Relaxed structures from a DFT study of an O vacancy in a stack of amorphous SiO2 between Pt(111) electrodes

They can include metastable forms and reference structures, such as a clean host or a free molecule. Learned potentials proposed many of the starting structures, and made any amorphous part.

A periodic cell (O75Pt75Si38), relaxed in r2SCAN:
188
Lattice="10.0476 0 0 0.3865 10.0402 0 0.9044 -0.2155 30.2441" pbc="T T T"
Pt 4.225 1.482 0.116
Pt 6.852 2.215 0.085
Pt 9.535 2.843 0.107
Pt 0.337 5.55 0.06
Pt 1.189 8.206 0.074
Pt 3.85 8.829 0.104
Pt 6.58 9.584 0.105
Pt 8.944 0.156 0.186
Pt 1.558 0.792 0.192
Pt 2.348 3.437 0.246
Pt 7.62 4.86 0.188
Pt 5.731 6.822 0.168
Pt 8.491 7.533 0.184
Pt 5.833 1.017 2.345
Pt 8.549 1.773 2.318
Pt 10.082 7.013 2.317
Pt 2.762 7.687 2.336
Pt 3.114 0.348 2.446
Pt 3.896 3.041 2.425
Pt 6.536 3.731 2.395
Pt 1.97 5.056 2.392
Pt 4.645 5.707 2.406
Pt 5.447 8.398 2.407
Pt 8.156 9.072 2.445
Pt 1.178 2.377 2.478
Pt 9.29 4.406 2.453
Pt 7.337 6.384 2.481
Pt 0.808 9.701 2.461
Pt 7.412 0.611 4.603
Pt 5.452 2.606 4.613
Pt 1.589 6.633 4.585
Pt 5.083 9.985 4.626
Pt 10.094 1.245 4.707
Pt 2.722 1.915 4.728
Pt 8.164 3.26 4.667
Pt 0.821 3.942 4.694
Pt 3.535 4.618 4.662
Pt 8.928 5.934 4.71
Pt 4.284 7.297 4.675
Pt 6.993 7.954 4.682
Pt 9.701 8.581 4.654
Pt 2.345 9.319 4.697
Pt 6.247 5.274 4.762
Pt 8.917 0.146 6.892
Pt 4.299 1.503 6.898
Pt 7.005 2.187 6.86
Pt 9.714 2.842 6.936
Pt 2.366 3.501 6.927
Pt 5.071 4.183 6.947
Pt 0.456 5.514 6.901
Pt 3.168 6.174 6.919
Pt 1.191 8.183 6.883
Pt 3.904 8.879 6.881
Pt 6.605 9.532 6.87
Pt 5.84 6.851 7.001
Pt 8.511 7.491 6.951
Pt 1.596 0.851 7.133
Pt 7.802 4.86 7.065
Pt 5.911 1.11 9.11
Pt 5.443 8.337 9.127
Pt 8.537 1.7 9.183
Pt 3.908 3.043 9.185
Pt 2.018 5.13 9.152
Pt 10.04 7.057 9.201
Pt 2.684 7.727 9.162
Pt 8.145 9.082 9.185
Pt 3.051 0.328 9.275
Pt 1.179 2.317 9.305
Pt 6.572 3.707 9.258
Pt 9.221 4.413 9.256
Pt 0.716 9.665 9.259
Pt 4.63 5.671 9.438
Pt 7.35 6.424 9.505
O 4.889 9.668 10.743
O 0.603 3.73 10.84
Si 5.857 6.199 11.288
O 5.21 7.401 12.178
Si 5.037 9.021 12.229
Si 10.214 3.493 12.393
O 6.397 5.115 12.362
O 9.766 1.946 12.613
O 8.93 4.445 12.712
O 6.431 9.55 12.871
O 3.695 9.442 13.03
Si 7.52 4.712 13.454
O 3.416 4.601 13.828
O 8.379 0.221 14.041
Si 9.688 1.17 14.032
Si 1.789 4.201 14.015
O 1.012 0.331 14.158
O 7.036 3.351 14.181
O 2.046 7.859 14.331
Si 2.646 9.352 14.253
Si 7.218 9.808 14.259
O 0.925 5.527 14.372
O 7.648 5.91 14.53
O 6.022 0.981 14.947
Si 1.012 6.93 15.144
O 9.617 2.331 15.187
O 9.6 7.593 15.17
O 7.179 8.46 15.168
Si 6.358 2.493 15.379
Si 3.703 4.152 15.408
O 2.203 3.442 15.468
Si 8.078 7.148 15.481
O 3.496 9.666 15.579
O 4.953 3.205 15.736
O 3.817 5.438 16.387
O 7.441 2.349 16.584
Si 9.026 2.706 16.666
O 1.506 6.708 16.668
O 7.965 6.673 17.027
O 9.048 4.266 17.154
Si 3.538 9.42 17.162
Si 2.951 6.425 17.341
O 3.696 7.85 17.514
O 4.466 0.137 17.695
O 9.901 1.84 17.705
O 1.786 -0.009 17.788
Si 8.046 5.329 17.921
O 6.537 4.718 18.039
Si 10.555 0.611 18.516
O 5.537 2.355 18.611
O 2.738 5.732 18.773
O 9.744 9.576 18.911
Si 4.977 0.902 18.999
Si 5.97 3.771 19.232
O 8.504 5.631 19.471
O 6.134 0.046 19.781
O 3.708 1.107 20.009
O 4.703 4.433 19.975
O 0.738 0.961 20.128
Si 3.374 5.322 20.197
O 7.213 3.559 20.27
Si 9.438 0.076 20.477
Si 8.228 4.714 20.816
O 8.233 1.094 20.89
O 2.268 4.475 21.021
O 3.78 6.668 20.985
Si 6.749 0.529 21.228
O 9.674 4.235 21.363
Si 4.035 0.714 21.54
O 9.847 8.913 21.563
O 4.465 9.145 21.595
O 5.516 1.387 21.849
Si 1.033 4.604 22.067
O 7.412 5.342 22.068
Si 4.26 7.661 22.159
O 7.44 9.48 22.384
O 3.019 1.259 22.641
O 1.041 6.131 22.652
O 5.679 7.168 22.724
Si 8.834 8.8 22.85
Si 7.01 6.41 23.212
O 8.345 7.336 23.314
O 3.088 7.726 23.283
O 1.28 3.642 23.359
Si 1.963 6.722 23.862
O 9.64 9.48 24.084
Si 3.285 1.317 24.228
O 2.737 5.46 24.546
O 3.505 2.884 24.62
Si 2.24 3.919 24.648
O 4.458 0.277 24.692
O 6.648 5.839 24.704
O 11.073 7.458 24.945
O 1.937 0.854 24.984
Si 10.111 8.674 25.425
O 4.931 7.666 25.553
Si 4.946 9.253 25.94
O 1.426 3.728 26.035
Si 5.864 6.403 26.025
O 8.742 8.225 26.111
Si 1.854 0.328 26.517
O 10.935 9.502 26.549
O 6.375 9.491 26.672
O 5.038 5.238 26.794
O 3.612 9.546 26.842
O 6.85 6.966 27.184
Si 7.542 8.441 27.168
O 1.743 1.573 27.534
Si 1.847 3.195 27.507
O 3.406 3.594 27.764
Si 4.531 4.681 28.24
O 8.2 8.912 28.533
O 10.933 3.817 28.65
Pt 5.874 3.957 30.011
Pt 3.955 5.972 30.074

A periodic cell (O75Pt75Si38), relaxed in r2SCAN:
188
Lattice="10.0476 0 0 0.3865 10.0402 0 0.9044 -0.2155 30.2441" pbc="T T T"
Pt 6.785 2.31 0.041
Pt 1.15 8.281 0.014
Pt 4.145 1.571 0.103
Pt 9.464 2.893 0.095
Pt 8.475 7.634 0.057
Pt 3.791 8.888 0.113
Pt 6.487 9.736 0.129
Pt 8.867 0.241 0.176
Pt 1.486 0.862 0.18
Pt 2.268 3.516 0.237
Pt 7.542 4.931 0.168
Pt 5.593 6.825 0.206
Pt 9.953 7.081 2.183
Pt 5.755 1.079 2.332
Pt 8.461 1.828 2.312
Pt 2.658 7.735 2.311
Pt 3.042 0.406 2.435
Pt 3.815 3.104 2.414
Pt 6.453 3.798 2.37
Pt 9.201 4.467 2.421
Pt 1.862 5.12 2.371
Pt 4.548 5.766 2.416
Pt 7.25 6.454 2.443
Pt 5.354 8.448 2.419
Pt 8.062 9.122 2.418
Pt 0.73 9.753 2.433
Pt 1.096 2.431 2.465
Pt 1.477 6.69 4.544
Pt 4.613 -0.006 4.629
Pt 7.333 0.653 4.598
Pt 5.377 2.655 4.587
Pt 8.084 3.307 4.644
Pt 3.434 4.67 4.645
Pt 9.617 8.631 4.611
Pt 10.016 1.286 4.693
Pt 2.643 1.966 4.711
Pt 0.729 3.987 4.673
Pt 8.845 5.99 4.664
Pt 4.177 7.338 4.678
Pt 6.903 7.998 4.665
Pt 2.267 9.369 4.678
Pt 6.161 5.32 4.752
Pt 6.93 2.225 6.842
Pt 8.846 0.178 6.877
Pt 4.226 1.546 6.882
Pt 9.64 2.874 6.919
Pt 2.283 3.539 6.911
Pt 4.991 4.226 6.932
Pt 10.425 5.552 6.872
Pt 3.086 6.205 6.92
Pt 8.436 7.528 6.917
Pt 1.116 8.217 6.852
Pt 3.824 8.915 6.877
Pt 6.528 9.565 6.86
Pt 7.723 4.898 7.03
Pt 5.759 6.889 6.99
Pt 1.528 0.883 7.117
Pt 5.843 1.137 9.094
Pt 1.953 5.158 9.144
Pt 5.377 8.365 9.12
Pt 8.471 1.732 9.166
Pt 3.847 3.075 9.163
Pt 6.51 3.731 9.24
Pt 9.156 4.442 9.219
Pt 9.973 7.086 9.169
Pt 2.616 7.756 9.156
Pt 8.079 9.111 9.164
Pt 0.651 9.691 9.237
Pt 2.995 0.351 9.265
Pt 1.12 2.336 9.286
Pt 4.572 5.7 9.446
Pt 7.291 6.449 9.478
O 0.604 3.74 10.82
O 4.858 9.665 10.757
Si 5.841 6.187 11.286
O 5.216 7.393 12.186
Si 5.064 9.015 12.234
O 6.413 5.106 12.349
Si 10.237 3.49 12.376
O 9.796 1.944 12.612
O 8.951 4.438 12.702
O 6.481 9.525 12.846
O 3.763 9.453 13.091
Si 7.539 4.702 13.439
O 3.462 4.567 13.793
O 8.421 0.202 14.025
Si 9.727 1.154 14.025
Si 1.828 4.195 13.983
O 1.053 0.322 14.146
O 7.064 3.341 14.172
Si 7.26 9.788 14.239
O 0.986 5.539 14.322
Si 2.697 9.363 14.293
O 2.114 7.864 14.38
O 7.675 5.9 14.515
O 6.059 0.96 14.924
Si 1.058 6.917 15.139
O 9.658 2.291 15.202
O 9.644 7.576 15.154
O 7.224 8.446 15.16
Si 6.388 2.472 15.364
O 2.231 3.445 15.445
Si 3.74 4.134 15.379
Si 8.122 7.131 15.465
O 3.507 9.707 15.639
O 4.979 3.178 15.723
O 3.864 5.432 16.343
O 7.465 2.323 16.575
Si 9.054 2.657 16.674
O 1.528 6.649 16.665
O 8.025 6.642 17.01
O 9.1 4.22 17.148
Si 3.556 9.404 17.212
Si 2.986 6.386 17.318
O 3.707 7.822 17.509
O 9.891 1.771 17.734
O 4.488 0.09 17.778
O 1.808 -0.042 17.863
Si 8.107 5.297 17.902
O 6.595 4.692 18.026
Si 10.572 0.579 18.581
O 5.568 2.334 18.615
O 2.8 5.661 18.738
O 9.79 9.532 19.03
Si 5.022 0.889 19.052
Si 6.034 3.746 19.222
O 8.581 5.592 19.448
O 6.2 0.057 19.834
O 4.79 4.431 19.984
O 3.776 1.116 20.088
O 0.784 0.966 20.184
O 7.289 3.515 20.242
Si 3.437 5.29 20.171
Si 9.51 0.062 20.583
Si 8.316 4.664 20.784
O 3.8 6.662 20.936
O 8.3 1.077 20.99
O 2.349 4.43 21.005
Si 6.815 0.503 21.291
O 9.758 4.17 21.326
Si 4.11 0.677 21.604
O 4.525 9.107 21.61
O 9.937 8.92 21.698
O 5.586 1.349 21.932
Si 1.11 4.535 22.046
O 7.517 5.304 22.038
Si 4.311 7.61 22.133
O 7.493 9.429 22.429
O 3.121 1.169 22.749
O 1.098 6.056 22.651
O 5.739 7.097 22.652
Si 8.875 8.76 22.944
Si 7.055 6.343 23.178
O 1.368 3.557 23.324
O 3.161 7.635 23.282
O 8.37 7.286 23.378
Si 2.021 6.647 23.86
O 9.623 9.415 24.23
Si 3.416 1.249 24.33
Si 2.278 3.836 24.648
O 2.768 5.382 24.567
O 6.619 5.718 24.627
O 3.567 2.831 24.682
O 4.629 0.274 24.846
O 1.092 7.399 24.937
O 2.075 0.733 25.062
O 5.035 7.643 25.547
Si 10.201 8.585 25.514
O 1.404 3.61 25.994
Si 5.874 6.294 25.96
Si 5.087 9.195 26.052
O 8.903 8.089 26.301
Si 1.974 0.237 26.6
O 11.071 9.386 26.621
O 4.962 5.201 26.729
O 6.514 9.309 26.841
O 3.75 9.489 26.955
O 6.936 6.722 27.101
Si 7.629 8.172 27.27
Si 1.813 3.136 27.492
O 1.791 1.508 27.576
O 3.353 3.587 27.745
Si 4.462 4.694 28.198
O 10.863 3.777 28.59
O 8.126 8.381 28.783
Pt 5.792 4.002 29.973
Pt 3.858 6.021 30
Pt 1.168 5.364 30.23

A periodic cell (O76Pt75Si38), relaxed in r2SCAN:
189
Lattice="10.0476 0 0 0.3865 10.0402 0 0.9044 -0.2155 30.2441" pbc="T T T"
Pt 6.773 2.311 0.023
Pt 8.461 7.647 0.031
Pt 1.473 0.864 0.15
Pt 4.132 1.572 0.076
Pt 9.448 2.898 0.079
Pt 7.53 4.939 0.144
Pt 3.774 8.893 0.079
Pt 6.472 9.736 0.109
Pt 8.854 0.25 0.154
Pt 2.256 3.518 0.209
Pt 5.585 6.84 0.171
Pt 9.927 7.081 2.155
Pt 5.729 1.082 2.309
Pt 8.437 1.831 2.292
Pt 6.426 3.803 2.345
Pt 1.834 5.12 2.335
Pt 2.63 7.736 2.276
Pt 3.017 0.404 2.405
Pt 1.072 2.431 2.43
Pt 3.788 3.104 2.387
Pt 9.171 4.473 2.396
Pt 4.515 5.769 2.375
Pt 7.221 6.461 2.416
Pt 5.327 8.451 2.391
Pt 8.039 9.126 2.393
Pt 0.708 9.749 2.402
Pt 1.443 6.683 4.508
Pt 4.584 -0.004 4.602
Pt 7.3 0.655 4.571
Pt 5.338 2.659 4.562
Pt 8.04 3.313 4.616
Pt 0.692 3.986 4.632
Pt 3.396 4.671 4.609
Pt 8.801 5.988 4.638
Pt 4.148 7.341 4.64
Pt 6.872 8.001 4.639
Pt 9.586 8.624 4.582
Pt 2.239 9.357 4.644
Pt 9.984 1.28 4.653
Pt 2.609 1.963 4.673
Pt 6.111 5.329 4.714
Pt 8.81 0.163 6.838
Pt 4.18 1.547 6.849
Pt 6.875 2.222 6.811
Pt 10.379 5.539 6.839
Pt 1.083 8.196 6.819
Pt 3.795 8.907 6.849
Pt 6.492 9.559 6.834
Pt 9.588 2.868 6.864
Pt 2.234 3.536 6.869
Pt 4.937 4.234 6.903
Pt 3.053 6.211 6.877
Pt 8.398 7.518 6.889
Pt 7.662 4.897 6.996
Pt 5.715 6.891 6.971
Pt 1.489 0.859 7.052
Pt 5.774 1.117 9.068
Pt 8.398 1.693 9.105
Pt 3.779 3.073 9.132
Pt 1.918 5.152 9.093
Pt 9.935 7.064 9.136
Pt 2.578 7.746 9.132
Pt 5.332 8.359 9.112
Pt 8.036 9.087 9.134
Pt 2.954 0.344 9.221
Pt 1.049 2.302 9.201
Pt 6.435 3.713 9.203
Pt 9.065 4.418 9.159
Pt 10.659 9.669 9.196
Pt 7.244 6.44 9.446
Pt 4.53 5.693 9.461
O 10.383 3.655 10.678
O 4.877 9.631 10.771
Si 5.851 6.157 11.286
Si 10.085 3.369 12.24
O 5.266 7.37 12.201
Si 5.104 8.994 12.248
O 6.446 5.068 12.334
O 9.558 1.875 12.566
O 8.987 4.438 12.761
O 6.512 9.514 12.882
O 1.494 3.446 12.975
O 3.81 9.427 13.116
Si 7.546 4.683 13.458
O 1.07 0.342 14.036
Si 9.716 1.141 14.005
O 8.441 0.159 14.138
O 3.683 4.726 14.087
O 7.08 3.319 14.198
Si 2.09 4.272 14.2
Si 2.696 9.376 14.273
Si 7.269 9.768 14.29
O 1.073 5.5 14.395
O 2.099 7.88 14.365
O 7.658 5.883 14.533
O 6.071 0.951 14.968
O 9.745 2.296 15.175
Si 1.097 6.911 15.162
O 9.661 7.516 15.169
O 7.226 8.418 15.197
Si 6.464 2.444 15.42
Si 8.13 7.104 15.485
O 2.405 3.508 15.644
Si 3.918 4.194 15.644
O 3.453 9.73 15.65
O 5.122 3.188 15.913
O 7.58 2.267 16.583
Si 9.152 2.667 16.653
O 4.008 5.438 16.662
O 1.615 6.678 16.678
O 8.042 6.63 17.032
O 9.155 4.236 17.117
Si 3.586 9.454 17.222
Si 3.019 6.457 17.448
O 3.751 7.887 17.572
O 4.543 0.135 17.738
O 10.004 1.829 17.733
O 1.874 0.008 17.929
Si 8.154 5.279 17.908
O 6.656 4.653 18.034
Si 10.629 0.637 18.614
O 5.663 2.3 18.657
O 2.713 5.821 18.889
O 9.833 9.592 19.027
Si 5.065 0.869 19.057
Si 6.056 3.742 19.234
O 8.626 5.578 19.451
O 6.206 0.004 19.86
O 4.745 4.411 19.888
O 3.797 1.1 20.067
O 0.794 1.028 20.221
Si 3.435 5.288 20.228
O 7.267 3.561 20.31
Si 9.521 0.11 20.586
Si 8.321 4.698 20.811
O 8.287 1.101 20.977
O 2.358 4.396 21.04
O 3.897 6.574 21.073
Si 6.819 0.498 21.305
O 9.75 4.189 21.371
Si 4.101 0.666 21.592
O 4.493 9.095 21.6
O 9.957 8.963 21.694
O 5.577 1.335 21.93
O 7.522 5.388 22.036
Si 1.115 4.536 22.073
Si 4.344 7.62 22.205
O 7.531 9.465 22.473
O 3.111 1.166 22.736
O 1.133 6.063 22.665
O 5.793 7.205 22.752
Si 8.922 8.796 22.959
Si 7.101 6.4 23.216
O 1.359 3.556 23.348
O 3.18 7.652 23.339
O 8.434 7.319 23.4
Si 2.043 6.644 23.888
O 9.692 9.44 24.237
Si 3.405 1.236 24.318
O 2.789 5.371 24.581
O 3.565 2.814 24.683
Si 2.285 3.829 24.659
O 6.676 5.745 24.654
O 4.618 0.253 24.821
O 1.104 7.381 24.966
O 2.069 0.722 25.063
Si 10.224 8.584 25.523
O 5.037 7.633 25.573
O 1.4 3.608 25.996
Si 5.9 6.3 25.98
Si 5.09 9.195 26.045
O 8.899 8.1 26.272
Si 1.98 0.237 26.606
O 11.086 9.373 26.646
O 5 5.184 26.727
O 6.523 9.329 26.817
O 3.764 9.502 26.957
O 6.943 6.747 27.132
Si 7.639 8.2 27.256
Si 1.815 3.138 27.491
O 1.792 1.511 27.577
O 3.357 3.592 27.725
Si 4.467 4.693 28.19
O 10.863 3.786 28.582
O 8.165 8.443 28.753
Pt 5.785 4.007 29.972
Pt 3.847 6.027 29.978
Pt 1.149 5.374 30.201
Pt 2.038 8.07 30.225

A periodic cell (O76Pt75Si38), relaxed in HSE06:
189
Lattice="10.0476 0 0 0.3865 10.0402 0 0.9044 -0.2155 30.2441" pbc="T T T"
Pt 4.185 1.589 0.105
Pt 9.453 2.931 0.105
Pt 8.488 7.689 0.051
Pt 6.524 9.775 0.145
Pt 8.901 0.301 0.153
Pt 1.514 0.868 0.217
Pt 2.302 3.495 0.249
Pt 7.521 4.955 0.173
Pt 5.576 6.845 0.246
Pt 3.796 8.881 0.154
Pt 9.969 7.058 2.091
Pt 5.81 1.105 2.289
Pt 8.497 1.855 2.268
Pt 6.435 3.819 2.33
Pt 1.855 5.129 2.317
Pt 2.682 7.746 2.297
Pt 3.807 3.093 2.403
Pt 9.201 4.497 2.413
Pt 4.533 5.789 2.407
Pt 8.106 9.117 2.414
Pt 0.744 9.708 2.43
Pt 3.08 0.407 2.462
Pt 1.11 2.412 2.486
Pt 7.255 6.466 2.462
Pt 5.406 8.481 2.45
Pt 7.362 0.635 4.535
Pt 5.37 2.668 4.519
Pt 1.504 6.672 4.462
Pt 4.667 0.019 4.604
Pt 8.085 3.303 4.593
Pt 0.726 3.965 4.625
Pt 3.405 4.662 4.585
Pt 8.839 5.966 4.64
Pt 9.632 8.555 4.577
Pt 10.015 1.219 4.671
Pt 2.633 1.934 4.705
Pt 6.123 5.306 4.742
Pt 4.203 7.341 4.691
Pt 6.907 7.962 4.68
Pt 2.306 9.346 4.677
Pt 6.923 2.204 6.745
Pt 8.842 0.114 6.825
Pt 4.205 1.527 6.821
Pt 9.625 2.825 6.85
Pt 10.424 5.498 6.791
Pt 1.138 8.161 6.79
Pt 6.525 9.53 6.802
Pt 2.24 3.485 6.853
Pt 4.957 4.198 6.885
Pt 3.097 6.182 6.857
Pt 8.428 7.462 6.874
Pt 3.857 8.902 6.867
Pt 7.706 4.855 7.001
Pt 5.751 6.857 7.019
Pt 1.523 0.819 7.111
Pt 5.803 1.079 8.999
Pt 1.953 5.125 9.04
Pt 8.405 1.644 9.079
Pt 3.821 3.051 9.088
Pt 9.077 4.372 9.138
Pt 9.954 7.022 9.09
Pt 2.582 7.704 9.125
Pt 5.364 8.32 9.13
Pt 8.066 9.052 9.1
Pt 2.973 0.285 9.236
Pt 1.051 2.275 9.203
Pt 6.453 3.642 9.197
Pt 10.661 9.611 9.202
Pt 4.56 5.66 9.424
Pt 7.255 6.386 9.424
O 10.372 3.618 10.643
O 4.811 9.578 10.732
Si 5.845 6.153 11.255
Si 10.079 3.365 12.21
O 5.241 7.353 12.17
Si 5.068 8.973 12.221
O 6.446 5.078 12.31
O 9.559 1.877 12.559
O 8.978 4.429 12.729
O 6.477 9.498 12.847
O 1.484 3.466 12.946
O 3.788 9.416 13.102
Si 7.544 4.687 13.429
O 1.06 0.351 14.031
Si 9.7 1.135 13.991
O 8.427 0.144 14.089
O 3.673 4.739 14.058
O 7.064 3.334 14.175
Si 2.082 4.294 14.166
Si 7.255 9.759 14.244
Si 2.685 9.387 14.268
O 1.071 5.524 14.36
O 2.082 7.9 14.373
O 7.668 5.888 14.499
O 6.068 0.953 14.912
O 9.707 2.273 15.175
Si 1.089 6.916 15.157
O 9.653 7.513 15.186
O 7.221 8.414 15.162
Si 6.443 2.444 15.38
Si 8.118 7.1 15.468
O 2.391 3.53 15.608
Si 3.906 4.202 15.612
O 3.449 9.747 15.639
O 5.097 3.179 15.871
O 7.536 2.265 16.561
Si 9.109 2.647 16.648
O 4.009 5.442 16.633
O 1.618 6.662 16.662
O 8.011 6.608 17.008
O 9.118 4.209 17.127
Si 3.566 9.464 17.212
Si 3.026 6.457 17.426
O 3.741 7.896 17.544
O 9.948 1.792 17.723
O 4.498 0.166 17.757
O 1.837 -0.005 17.904
Si 8.131 5.273 17.907
O 6.632 4.662 18.061
Si 10.596 0.612 18.6
O 5.635 2.325 18.698
O 2.73 5.823 18.869
O 9.819 9.558 19.036
Si 5.029 0.892 19.076
Si 6.038 3.765 19.271
O 8.619 5.585 19.442
O 6.168 0.013 19.866
O 4.74 4.447 19.935
O 3.772 1.124 20.095
O 0.77 1.014 20.2
Si 3.426 5.33 20.234
O 7.256 3.594 20.339
Si 9.505 0.099 20.584
Si 8.318 4.732 20.817
O 8.273 1.098 20.948
O 3.865 6.643 21.048
O 2.342 4.461 21.06
Si 6.806 0.514 21.296
O 9.746 4.232 21.386
Si 4.104 0.707 21.617
O 4.482 9.14 21.64
O 9.938 8.981 21.718
O 5.585 1.373 21.922
O 7.533 5.44 22.039
Si 1.103 4.585 22.096
Si 4.323 7.654 22.204
O 7.517 9.499 22.476
O 1.107 6.106 22.694
O 5.769 7.217 22.732
O 3.15 1.228 22.778
Si 8.899 8.832 22.981
Si 7.079 6.434 23.218
O 3.168 7.674 23.343
O 1.353 3.609 23.374
O 8.395 7.366 23.437
Si 2.02 6.693 23.909
O 9.665 9.486 24.255
Si 3.443 1.313 24.357
O 2.755 5.428 24.617
O 6.633 5.777 24.648
O 3.567 2.894 24.708
Si 2.269 3.885 24.69
O 4.657 0.345 24.885
O 1.089 7.449 24.978
O 2.107 0.794 25.09
Si 10.227 8.659 25.545
O 5.065 7.713 25.592
O 1.395 3.664 26.035
Si 5.902 6.358 25.986
Si 5.114 9.265 26.09
O 8.93 8.208 26.351
Si 2.005 0.308 26.628
O 11.113 9.447 26.643
O 4.998 5.277 26.772
O 6.534 9.371 26.888
O 3.781 9.567 26.988
O 6.989 6.78 27.097
Si 7.649 8.235 27.304
Si 1.842 3.199 27.522
O 1.802 1.576 27.601
O 3.384 3.645 27.725
Si 4.474 4.745 28.222
O 10.932 3.847 28.657
O 8.104 8.38 28.838
Pt 5.782 4.034 29.999
Pt 3.835 6.026 30.023
Pt 7.701 2.122 30.22
Pt 1.136 5.382 30.176
Pt 2.076 8.131 30.219

A periodic cell (O75Pt75Si38), relaxed in HSE06:
188
Lattice="10.0476 0 0 0.3865 10.0402 0 0.9044 -0.2155 30.2441" pbc="T T T"
Pt 1.181 8.346 0.001
Pt 4.185 1.598 0.134
Pt 9.457 2.924 0.123
Pt 8.494 7.683 0.069
Pt 8.903 0.295 0.172
Pt 1.514 0.875 0.248
Pt 7.521 4.955 0.188
Pt 3.804 8.882 0.19
Pt 6.53 9.779 0.162
Pt 2.302 3.512 0.284
Pt 5.579 6.846 0.282
Pt 9.991 7.057 2.103
Pt 5.825 1.105 2.309
Pt 8.509 1.852 2.291
Pt 6.461 3.823 2.348
Pt 2.699 7.752 2.336
Pt 3.833 3.108 2.431
Pt 9.225 4.49 2.438
Pt 1.875 5.134 2.378
Pt 8.12 9.114 2.434
Pt 3.097 0.423 2.485
Pt 1.126 2.427 2.526
Pt 4.562 5.797 2.457
Pt 7.284 6.463 2.484
Pt 5.423 8.483 2.482
Pt 0.762 9.721 2.454
Pt 5.416 2.677 4.54
Pt 1.54 6.698 4.51
Pt 4.685 0.026 4.628
Pt 7.377 0.628 4.562
Pt 8.126 3.297 4.622
Pt 3.449 4.662 4.635
Pt 9.661 8.578 4.592
Pt 10.026 1.236 4.709
Pt 2.666 1.96 4.739
Pt 0.758 3.97 4.693
Pt 8.896 5.983 4.654
Pt 4.223 7.337 4.739
Pt 6.929 7.96 4.703
Pt 2.33 9.386 4.7
Pt 6.192 5.305 4.781
Pt 4.258 1.543 6.846
Pt 6.981 2.212 6.777
Pt 0.43 5.534 6.83
Pt 1.17 8.216 6.818
Pt 6.54 9.535 6.831
Pt 8.865 0.143 6.86
Pt 9.678 2.842 6.918
Pt 2.301 3.505 6.912
Pt 5.035 4.203 6.916
Pt 3.124 6.181 6.915
Pt 8.471 7.491 6.892
Pt 3.869 8.92 6.887
Pt 7.796 4.869 7.035
Pt 5.794 6.862 7.045
Pt 1.559 0.88 7.164
Pt 5.884 1.122 9.024
Pt 8.496 1.717 9.145
Pt 3.899 3.068 9.123
Pt 1.993 5.155 9.104
Pt 9.99 7.069 9.119
Pt 5.405 8.34 9.141
Pt 8.109 9.107 9.12
Pt 6.533 3.683 9.239
Pt 9.173 4.426 9.208
Pt 2.619 7.741 9.153
Pt 0.657 9.655 9.232
Pt 3.025 0.316 9.261
Pt 1.141 2.33 9.296
Pt 4.6 5.681 9.422
Pt 7.299 6.415 9.45
O 4.826 9.61 10.729
O 0.574 3.725 10.781
Si 5.847 6.183 11.26
O 5.209 7.371 12.169
Si 5.052 8.99 12.217
Si 10.234 3.494 12.348
O 6.429 5.108 12.319
O 9.798 1.954 12.608
O 8.958 4.442 12.694
O 6.473 9.498 12.821
O 3.767 9.439 13.088
Si 7.541 4.707 13.418
O 3.465 4.57 13.762
Si 1.832 4.211 13.942
O 8.425 0.185 13.979
Si 9.722 1.149 14.009
O 1.056 0.332 14.12
O 7.056 3.352 14.152
Si 7.266 9.775 14.204
O 1.003 5.56 14.28
Si 2.697 9.376 14.288
O 2.106 7.884 14.393
O 7.667 5.906 14.492
O 6.072 0.958 14.873
Si 1.061 6.915 15.13
O 7.236 8.446 15.143
O 9.631 2.263 15.202
O 9.641 7.555 15.164
Si 6.376 2.468 15.326
Si 3.734 4.131 15.346
O 2.224 3.454 15.398
Si 8.116 7.12 15.457
O 3.495 9.735 15.636
O 4.962 3.159 15.681
O 3.864 5.416 16.324
O 7.432 2.32 16.553
O 1.534 6.623 16.649
Si 9.022 2.631 16.669
O 8.006 6.61 16.994
O 9.074 4.187 17.165
Si 3.536 9.407 17.204
Si 2.995 6.38 17.298
O 3.705 7.822 17.469
O 9.845 1.725 17.721
O 4.443 0.11 17.803
O 1.772 -0.075 17.852
Si 8.093 5.28 17.908
O 6.58 4.689 18.056
Si 10.539 0.546 18.571
O 5.549 2.346 18.663
O 2.82 5.672 18.727
O 9.771 9.496 19.04
Si 4.988 0.9 19.078
Si 6.017 3.761 19.261
O 8.576 5.591 19.447
O 6.16 0.052 19.848
O 4.777 4.459 20.017
O 3.751 1.129 20.12
O 0.755 0.948 20.166
Si 3.426 5.326 20.178
O 7.27 3.545 20.283
Si 9.489 0.049 20.581
Si 8.308 4.691 20.801
O 3.778 6.71 20.924
O 8.28 1.071 20.963
O 2.327 4.489 21.019
Si 6.799 0.512 21.289
O 9.749 4.203 21.351
Si 4.109 0.704 21.632
O 9.914 8.936 21.722
O 4.512 9.138 21.653
O 5.588 1.377 21.929
Si 1.097 4.577 22.071
O 7.527 5.35 22.054
Si 4.291 7.632 22.139
O 7.481 9.462 22.445
O 5.716 7.104 22.643
O 1.073 6.09 22.685
O 3.153 1.216 22.793
Si 8.854 8.793 22.97
Si 7.034 6.375 23.192
O 1.366 3.602 23.35
O 3.149 7.646 23.29
O 8.334 7.33 23.416
Si 1.999 6.686 23.885
O 9.603 9.455 24.25
Si 3.448 1.318 24.369
O 2.735 5.431 24.609
O 6.582 5.755 24.637
O 3.568 2.902 24.708
Si 2.263 3.884 24.681
O 4.661 0.355 24.907
O 1.079 7.458 24.954
O 2.107 0.803 25.096
Si 10.206 8.652 25.538
O 5.057 7.717 25.58
O 1.397 3.658 26.034
Si 5.877 6.354 25.98
Si 5.107 9.263 26.1
O 8.931 8.189 26.375
Si 1.994 0.306 26.628
O 11.097 9.454 26.623
O 4.968 5.291 26.788
O 6.525 9.355 26.907
O 3.766 9.557 26.991
O 6.979 6.765 27.081
Si 7.641 8.215 27.317
Si 1.837 3.196 27.527
O 1.795 1.572 27.606
O 3.377 3.642 27.745
Si 4.462 4.749 28.24
O 10.928 3.841 28.667
O 8.082 8.348 28.859
Pt 5.78 4.041 30.016
Pt 3.837 6.03 30.05
Pt 7.701 2.126 30.236
Pt 1.144 5.369 30.194
